Relaxed crystal structures

Rb2CO3 (Pnma), relaxed in r2SCAN+rVV10:
{"group": "Pnma", "cell": {"a": 6.924, "b": 5.987, "c": 9.956}, "sites": [["Rb", "4c", 0.0638, 0.25, 0.2518], ["Rb", "4c", 0.239, 0.25, 0.5864], ["C", "4c", 0.2231, 0.25, 0.9179], ["O", "4c", 0.3253, 0.25, 0.0265], ["O", "8d", 0.1712, 0.0636, 0.8633]]}

RbCuC2 (P4/mmm), relaxed in r2SCAN+rVV10:
{"group": "P4/mmm", "cell": {"a": 4.448, "c": 4.898}, "sites": [["Cu", "1a", 0, 0, 0], ["C", "2g", 0, 0, 0.3728], ["Rb", "1d", 0.5, 0.5, 0.5]]}

Rb2C2O4 (Pbam), relaxed in r2SCAN+rVV10:
{"group": "Pbam", "cell": {"a": 11.212, "b": 6.269, "c": 3.546}, "sites": [["Rb", "4h", 0.1514, 0.4053, 0.5], ["C", "4g", 0.0595, 0.932, 0], ["O", "4g", 0.156, 0.0342, 0], ["O", "4g", 0.0486, 0.7327, 0]]}

RbCN (Imm2), relaxed in r2SCAN+rVV10:
{"group": "Imm2", "cell": {"a": 4.404, "b": 6.353, "c": 5.476}, "sites": [["Rb", "2a", 0, 0, 0], ["C", "2b", 0, 0.5, 0.0828], ["N", "2b", 0, 0.5, 0.8692]]}

Rb4C12(CN2) (P2/m), relaxed in r2SCAN+rVV10:
{"group": "P2/m", "cell": {"a": 7.406, "b": 4.311, "c": 9.674, "beta": 105.08}, "sites": [["Rb", "2n", 0.9284, 0.5, 0.2944], ["Rb", "2m", 0.4355, 0, 0.3087], ["C", "1c", 0, 0, 0.5], ["N", "2m", 0.1671, 0, 0.4999], ["C", "2i", 0, 0.3337, 0], ["C", "2j", 0.5, 0.1667, 0], ["C", "4o", 0.3349, 0.3337, 0.0044], ["C", "4o", 0.1679, 0.1666, 0.0039]]}

Rb4C12(CO3) (Pm), relaxed in r2SCAN+rVV10:
{"group": "Pm", "cell": {"a": 4.983, "b": 9.334, "c": 7.46, "beta": 120.36}, "sites": [["Rb", "2c", 0, 0.3001, 0], ["Rb", "2c", 1.0182, 0.3085, 0.5289], ["C", "1b", 0.5692, 0.5, 0.124], ["O", "1b", 0.3818, 0.5, 0.9222], ["O", "1b", 0.8657, 0.5, 0.2], ["O", "1b", 0.4624, 0.5, 0.2487], ["C", "1a", 0.172, 0, 0.1731], ["C", "1a", 0.1721, 0, 0.5062], ["C", "1a", 0.1721, 0, 0.8396], ["C", "1a", 0.6718, 0, 0.173], ["C", "1a", 0.6718, 0, 0.5059], ["C", "1a", 0.6717, 0, 0.8397], ["C", "1a", 0.3389, 0, 0.0625], ["C", "1a", 0.3387, 0, 0.3953], ["C", "1a", 0.3389, 0, 0.7286], ["C", "1a", 0.8384, 0, 0.0622], ["C", "1a", 0.8387, 0, 0.3954], ["C", "1a", 0.8386, 0, 0.7287]]}
